Relaxed structures: ScAg2ZnF7

In ScAg2ZnF7, one Zn atom in 4 was replaced by Cd or In. All runs used one cell of 44 atoms, in which the atoms and the lattice relaxed.

ScAg2ZnF7 (Imm2), relaxed in PBEsol:
{"group": "Imm2", "cell": {"a": 7.42, "b": 10.625, "c": 7.78}, "sites": [["Ag", "4c", 0.2397, 0, 0.0013], ["Ag", "4d", 0, 0.2686, 0.2033], ["F", "2a", 0, 0, 0.364], ["F", "2b", 0, 0.5, 0.0399], ["F", "4d", 0, 0.1564, 0.9395], ["F", "4d", 0, 0.3476, 0.4833], ["F", "8e", 0.1976, 0.1336, 0.6352], ["F", "8e", 0.2, 0.3662, 0.7751], ["Sc", "4d", 0, 0.2484, 0.7086], ["Zn", "4c", 0.2471, 0, 0.4561]]}

Cd substituting for Zn in ScAg2ZnF7 (Imm2), 1 in 4, relaxed in PBEsol:
44
Lattice="-7.4983 0 0.0521 -0.0549 0 7.7656 0 10.755 0" pbc="T T T"
Ag -1.778 0 0.014
F -7.43 5.378 0.574
F -5.124 3.924 1.029
F -5.124 6.831 1.029
F -2.266 3.914 1.269
F -2.266 6.841 1.269
Ag -7.439 2.883 1.585
Ag -7.439 7.872 1.585
Sc -3.763 2.651 1.696
Sc -3.763 8.104 1.696
F -2.262 1.398 2.138
F -2.262 9.357 2.138
F -5.284 1.424 2.164
F -5.284 9.331 2.164
F -7.516 0 2.906
Zn -1.879 0 3.541
F -3.797 3.615 3.49
F -3.797 7.14 3.49
Zn -5.683 0 3.588
Ag -1.843 5.378 3.571
F -7.499 3.674 3.757
F -7.499 7.081 3.757
F -3.793 0 4.187
Ag -5.332 5.378 4.256
F -1.523 1.379 4.949
F -1.523 9.376 4.949
F -6.042 1.431 4.992
F -6.042 9.324 4.992
Sc -0.061 2.635 5.444
Sc -0.061 8.12 5.444
Ag -3.782 2.404 5.497
Ag -3.782 8.351 5.497
F -1.609 3.844 5.877
F -1.609 6.911 5.877
F -6.216 3.956 6.142
F -6.216 6.799 6.142
F -3.979 5.378 6.515
F -0.061 1.679 7.278
F -0.061 9.076 7.278
Cd -1.994 5.378 7.405
Zn -5.692 5.378 7.51
F -3.801 1.63 7.68
F -3.801 9.125 7.68
Ag -5.76 0 7.771

Cd substituting for Zn in ScAg2ZnF7 (Imm2), 1 in 4, relaxed in r2SCAN:
44
Lattice="-7.5045 0 0.0374 -0.0396 0 7.7887 0 10.7315 0" pbc="T T T"
F -7.422 5.366 0.551
F -5.114 3.927 1.02
F -5.114 6.805 1.02
F -2.251 3.899 1.27
F -2.251 6.832 1.27
Ag -7.439 2.85 1.584
Ag -7.439 7.881 1.584
Sc -3.761 2.646 1.71
Sc -3.761 8.085 1.71
F -5.291 1.426 2.174
F -2.253 1.398 2.154
F -5.291 9.305 2.174
F -2.253 9.334 2.154
F -7.514 0 2.939
F -3.807 3.64 3.486
F -3.807 7.091 3.486
Zn -5.67 0 3.591
Zn -1.881 0 3.557
Ag -1.87 5.366 3.596
F -7.453 3.684 3.767
F -7.453 7.048 3.767
Ag -5.491 5.366 4.113
F -3.786 0 4.181
F -6.026 1.416 5.011
F -1.526 1.384 4.963
F -6.026 9.316 5.011
F -1.526 9.347 4.963
Ag -3.795 2.499 5.543
Sc -0.045 2.621 5.465
Sc -0.045 8.11 5.465
Ag -3.795 8.233 5.543
F -1.583 3.853 5.887
F -1.583 6.879 5.887
F -6.191 3.931 6.16
F -6.191 6.8 6.16
F -3.953 5.366 6.518
F -0.056 1.663 7.287
F -0.056 9.068 7.287
Cd -1.976 5.366 7.437
Zn -5.67 5.366 7.505
Ag -5.723 0 7.703
Ag -1.854 0 7.73
F -3.787 1.632 7.71
F -3.787 9.1 7.71

In substituting for Zn in ScAg2ZnF7 (Imm2), 1 in 4, relaxed in PBEsol:
44
Lattice="-7.5638 0 0.0587 -0.0641 0 7.4969 0 10.8332 0" pbc="T T T"
F -7.45 5.417 0.316
F -5.14 4.009 0.954
F -5.14 6.824 0.954
F -2.302 3.977 1.066
F -2.302 6.856 1.066
Ag -0.155 1.579 1.439
Ag -0.155 9.254 1.439
Sc -3.829 2.703 1.671
Sc -3.829 8.13 1.671
F -5.252 1.482 2.397
F -5.252 9.352 2.397
F -2.424 1.479 2.488
F -2.424 9.354 2.488
Ag -5.825 5.417 3.191
Ag -1.777 5.417 3.225
F -7.587 0 3.26
F -0.054 3.456 3.263
F -0.054 7.377 3.263
F -3.803 3.816 3.361
F -3.803 7.017 3.361
Zn -5.584 0 3.722
Zn -2.012 0 3.801
F -3.821 0 4.573
F -1.454 1.417 5.133
F -1.454 9.416 5.133
F -6.131 1.384 5.15
Sc -7.554 2.819 5.21
Sc -7.554 8.014 5.21
F -6.131 9.449 5.15
Ag -3.832 2.663 5.361
Ag -3.832 8.17 5.361
F -6.038 4.122 5.484
F -1.559 4.116 5.467
F -6.038 6.711 5.484
F -1.559 6.717 5.467
F -3.797 5.417 6.418
Ag -6.684 0 7.077
Zn -5.688 5.417 7.056
In -1.87 5.417 7.115
F -7.576 2.77 7.173
F -7.576 8.063 7.173
Ag -1.881 0 7.332
F -3.67 1.707 7.448
F -3.67 9.126 7.448

In substituting for Zn in ScAg2ZnF7 (Imm2), 1 in 4, relaxed in r2SCAN:
44
Lattice="-7.5159 0 0.0207 -0.0257 0 7.5437 0 10.7783 0" pbc="T T T"
F -7.431 5.389 0.301
F -5.149 3.95 0.915
F -5.149 6.828 0.915
F -2.326 3.945 0.974
F -2.326 6.833 0.974
Ag -0.015 1.579 1.444
Ag -0.015 9.199 1.444
Sc -3.798 2.672 1.652
Sc -3.798 8.107 1.652
F -2.36 1.469 2.441
F -2.36 9.31 2.441
F -5.198 1.476 2.48
F -5.198 9.302 2.48
Ag -5.791 5.389 3.159
Ag -1.754 5.389 3.177
F -7.516 0 3.293
F -7.524 3.42 3.298
F -3.769 3.808 3.325
F -3.769 6.97 3.325
F -7.524 7.358 3.298
Zn -5.553 0 3.807
Zn -1.986 0 3.766
F -3.767 0 4.589
F -1.472 1.403 5.141
F -1.472 9.375 5.141
F -6.058 1.382 5.219
Sc -7.499 2.787 5.2
Sc -7.499 7.991 5.2
F -6.058 9.397 5.219
Ag -3.793 2.659 5.397
F -1.557 4.107 5.427
F -1.557 6.671 5.427
Ag -3.793 8.12 5.397
F -5.999 4.096 5.524
F -5.999 6.682 5.524
F -3.762 5.389 6.432
F -0.16 2.766 7.132
Zn -5.637 5.389 7.089
In -1.821 5.389 7.092
F -0.16 8.012 7.132
Ag -5.959 0 7.347
Ag -1.582 0 7.267
F -3.788 1.571 7.511
F -3.788 9.208 7.511
